Relaxed crystal structures

Ba2MgO3 (Immm), relaxed in r2SCAN+rVV10:
{"group": "Immm", "cell": {"a": 13.566, "b": 4.134, "c": 3.731}, "sites": [["Ba", "4e", 0.3493, 0, 0], ["Mg", "2a", 0, 0, 0], ["O", "4e", 0.1493, 0, 0], ["O", "2d", 0.5, 0, 0.5]]}

Ba2MgO3 (C2/c), relaxed in r2SCAN+rVV10:
{"group": "C2/c", "cell": {"a": 5.863, "b": 11.366, "c": 12.587, "beta": 93.13}, "sites": [["Ba", "8f", 0.2343, 0.2053, 0.3492], ["Ba", "8f", 0.243, 0.1066, 0.9247], ["Mg", "8f", 0.2341, 0.4995, 0.8344], ["O", "4e", 0, 0.001, 0.25], ["O", "4e", 0, 0.4118, 0.25], ["O", "8f", 0.1772, 0.332, 0.8674], ["O", "8f", 0.2233, 0.0974, 0.5364]]}

K3Mg2SbO6 (C2/m), relaxed in r2SCAN+rVV10:
{"group": "C2/m", "cell": {"a": 5.428, "b": 9.412, "c": 6.296, "beta": 106.61}, "sites": [["Sb", "2a", 0, 0, 0], ["Mg", "4g", 0, 0.3336, 0], ["K", "2d", 0, 0.5, 0.5], ["K", "4h", 0, 0.1738, 0.5], ["O", "4i", 0.7445, 0, 0.1799], ["O", "8j", 0.2175, 0.1578, 0.1769]]}

KMg2ScO4 (P2/m), relaxed in r2SCAN+rVV10:
{"group": "P2/m", "cell": {"a": 5.33, "b": 3.097, "c": 11.123, "beta": 99.15}, "sites": [["Mg", "1a", 0, 0, 0], ["Mg", "1e", 0.5, 0.5, 0], ["O", "2m", 0.3694, 0, 0.1076], ["O", "2n", 0.8669, 0.5, 0.1075], ["Sc", "2m", 0.7459, 0, 0.2309], ["Mg", "2n", 0.2423, 0.5, 0.2294], ["O", "2m", 0.1032, 0, 0.3194], ["O", "2n", 0.6088, 0.5, 0.321], ["K", "1g", 0.5, 0, 0.5], ["K", "1f", 0, 0.5, 0.5]]}

KMg2InO4 (P2/m), relaxed in r2SCAN+rVV10:
{"group": "P2/m", "cell": {"a": 5.399, "b": 3.154, "c": 11.193, "beta": 99.63}, "sites": [["Mg", "1a", 0, 0, 0], ["Mg", "1e", 0.5, 0.5, 0], ["O", "2m", 0.3688, 0, 0.1057], ["O", "2n", 0.8697, 0.5, 0.1047], ["In", "2m", 0.7402, 0, 0.2314], ["Mg", "2n", 0.2385, 0.5, 0.2322], ["O", "2m", 0.1123, 0, 0.3208], ["O", "2n", 0.5961, 0.5, 0.3257], ["K", "1g", 0.5, 0, 0.5], ["K", "1f", 0, 0.5, 0.5]]}

K2Mg5SnO8 (R-3m), relaxed in r2SCAN+rVV10:
{"group": "R-3m", "cell": {"a": 6.151, "c": 32.792}, "sites": [["Mg", "3a", 0, 0, 0], ["Mg", "9e", 0.5, 0, 0], ["O", "6c", 0, 0, 0.3694], ["O", "18h", 0.8294, 0.1706, 0.0358], ["Sn", "6c", 0, 0, 0.2566], ["Mg", "18h", 0.1657, 0.8343, 0.0772], ["O", "6c", 0, 0, 0.1061], ["O", "18h", 0.5015, 0.4985, 0.1067], ["K", "3b", 0, 0, 0.5], ["K", "9d", 0.5, 0, 0.5]]}

KMg5InO7 (P2/m), relaxed in r2SCAN+rVV10:
{"group": "P2/m", "cell": {"a": 5.287, "b": 3.068, "c": 18.417, "beta": 95.68}, "sites": [["O", "1a", 0, 0, 0], ["O", "1e", 0.5, 0.5, 0], ["Mg", "2m", 0.3554, 0, 0.0649], ["Mg", "2n", 0.8553, 0.5, 0.0654], ["O", "2m", 0.7108, 0, 0.1304], ["O", "2n", 0.2107, 0.5, 0.1303], ["Mg", "2m", 0.0696, 0, 0.1958], ["Mg", "2n", 0.5628, 0.5, 0.1954], ["O", "2m", 0.4205, 0, 0.2602], ["O", "2n", 0.9229, 0.5, 0.2589], ["In", "2m", 0.7783, 0, 0.3363], ["Mg", "2n", 0.2768, 0.5, 0.3366], ["O", "2m", 0.1393, 0, 0.3914], ["O", "2n", 0.6197, 0.5, 0.3948], ["K", "1g", 0.5, 0, 0.5], ["K", "1f", 0, 0.5, 0.5]]}

K3NaMg6Sn2O12 (C2/m), relaxed in r2SCAN+rVV10:
{"group": "C2/m", "cell": {"a": 5.41, "b": 9.25, "c": 11.138, "beta": 99.14}, "sites": [["Na", "2a", 0, 0, 0], ["Mg", "4g", 0, 0.3295, 0], ["O", "4i", 0.3982, 0, 0.1143], ["O", "8j", 0.8518, 0.1735, 0.1145], ["Sn", "4i", 0.7447, 0, 0.2282], ["Mg", "8j", 0.7481, 0.3324, 0.2306], ["O", "4i", 0.1045, 0, 0.3169], ["O", "8j", 0.612, 0.1646, 0.3238], ["K", "2d", 0, 0.5, 0.5], ["K", "4h", 0, 0.1693, 0.5]]}

Rb3NaMg6Sn2O12 (C2/m), relaxed in r2SCAN:
{"group": "C2/m", "cell": {"a": 5.487, "b": 9.348, "c": 11.46, "beta": 98.88}, "sites": [["Na", "2a", 0, 0, 0], ["Mg", "4g", 0, 0.3294, 0], ["O", "4i", 0.3997, 0, 0.1115], ["O", "8j", 0.8478, 0.1736, 0.111], ["Sn", "4i", 0.7429, 0, 0.2209], ["Mg", "8j", 0.7486, 0.3321, 0.2245], ["O", "4i", 0.1001, 0, 0.3056], ["O", "8j", 0.6104, 0.1641, 0.3141], ["Rb", "2d", 0, 0.5, 0.5], ["Rb", "4h", 0, 0.1679, 0.5]]}

Rb3NaMg6Sn2O12 (C2/m), relaxed in r2SCAN+rVV10:
{"group": "C2/m", "cell": {"a": 5.462, "b": 9.325, "c": 11.426, "beta": 98.92}, "sites": [["Na", "2a", 0, 0, 0], ["Mg", "4g", 0, 0.3294, 0], ["O", "4i", 0.3985, 0, 0.1112], ["O", "8j", 0.8492, 0.1735, 0.1111], ["Sn", "4i", 0.7427, 0, 0.2213], ["Mg", "8j", 0.7472, 0.3323, 0.2244], ["O", "4i", 0.1005, 0, 0.3066], ["O", "8j", 0.6096, 0.1643, 0.3143], ["Rb", "2d", 0, 0.5, 0.5], ["Rb", "4h", 0, 0.168, 0.5]]}

RbK2NaMg6Sn2O12 (C2/m), relaxed in r2SCAN:
{"group": "C2/m", "cell": {"a": 5.455, "b": 9.284, "c": 11.292, "beta": 99.27}, "sites": [["Na", "2a", 0, 0, 0], ["Mg", "4g", 0, 0.3291, 0], ["O", "4i", 0.4005, 0, 0.1141], ["O", "8j", 0.8506, 0.1734, 0.1128], ["Sn", "4i", 0.747, 0, 0.2253], ["Mg", "8j", 0.7523, 0.3323, 0.2284], ["O", "4i", 0.1041, 0, 0.3126], ["O", "8j", 0.6174, 0.1659, 0.3198], ["Rb", "2d", 0, 0.5, 0.5], ["K", "4h", 0, 0.1687, 0.5]]}

RbK2NaMg6Sn2O12 (C2/m), relaxed in r2SCAN+rVV10:
{"group": "C2/m", "cell": {"a": 5.433, "b": 9.26, "c": 11.255, "beta": 99.29}, "sites": [["Na", "2a", 0, 0, 0], ["Mg", "4g", 0, 0.3291, 0], ["O", "4i", 0.3994, 0, 0.1139], ["O", "8j", 0.8517, 0.1734, 0.1129], ["Sn", "4i", 0.7467, 0, 0.2256], ["Mg", "8j", 0.7512, 0.3325, 0.2283], ["O", "4i", 0.1044, 0, 0.3136], ["O", "8j", 0.6167, 0.1662, 0.3201], ["Rb", "2d", 0, 0.5, 0.5], ["K", "4h", 0, 0.1688, 0.5]]}

RbK2NaMg6Sn2O12 (Cmcm), relaxed in r2SCAN+rVV10:
{"group": "Cmcm", "cell": {"a": 9.257, "b": 5.436, "c": 22.19}, "sites": [["Na", "4a", 0, 0, 0], ["Mg", "8e", 0.329, 0, 0], ["O", "8f", 0, 0.3617, 0.057], ["O", "16h", 0.1735, 0.8138, 0.0565], ["Sn", "8f", 0, 0.6714, 0.113], ["Mg", "16h", 0.3323, 0.6755, 0.1143], ["O", "8f", 0, -0.0001, 0.1564], ["O", "16h", 0.166, 0.5104, 0.1605], ["Rb", "4c", 0, 0.3246, 0.25], ["K", "8g", 0.3315, 0.3397, 0.25]]}

RbK2NaMg6Sn2O12 (C2/m), relaxed in r2SCAN+rVV10:
{"group": "C2/m", "cell": {"a": 5.39, "b": 9.351, "c": 22.487, "beta": 99.06}, "sites": [["Na", "2a", 0, 0, 0], ["Mg", "4g", 0, 0.3343, 0], ["O", "4i", 0.389, 0, 0.057], ["O", "8j", 0.8627, 0.1756, 0.0582], ["Mg", "4i", 0.7396, 0, 0.1049], ["Mg", "8j", 0.733, 0.3358, 0.1046], ["O", "4i", 0.1148, 0, 0.1627], ["O", "8j", 0.6008, 0.1615, 0.165], ["Sn", "4i", 0.4767, 0, 0.2209], ["Mg", "8j", 0.4753, 0.3322, 0.221], ["O", "4i", 0.835, 0, 0.2662], ["O", "8j", 0.3418, 0.1653, 0.2666], ["Rb", "4i", 0.2212, 0, 0.3582], ["K", "8j", 0.237, 0.335, 0.3571], ["O", "4i", 0.6053, 0, 0.4479], ["O", "8j", 0.146, 0.1842, 0.4471], ["Na", "2c", 0, 0, 0.5], ["Sn", "4h", 0, 0.3334, 0.5]]}
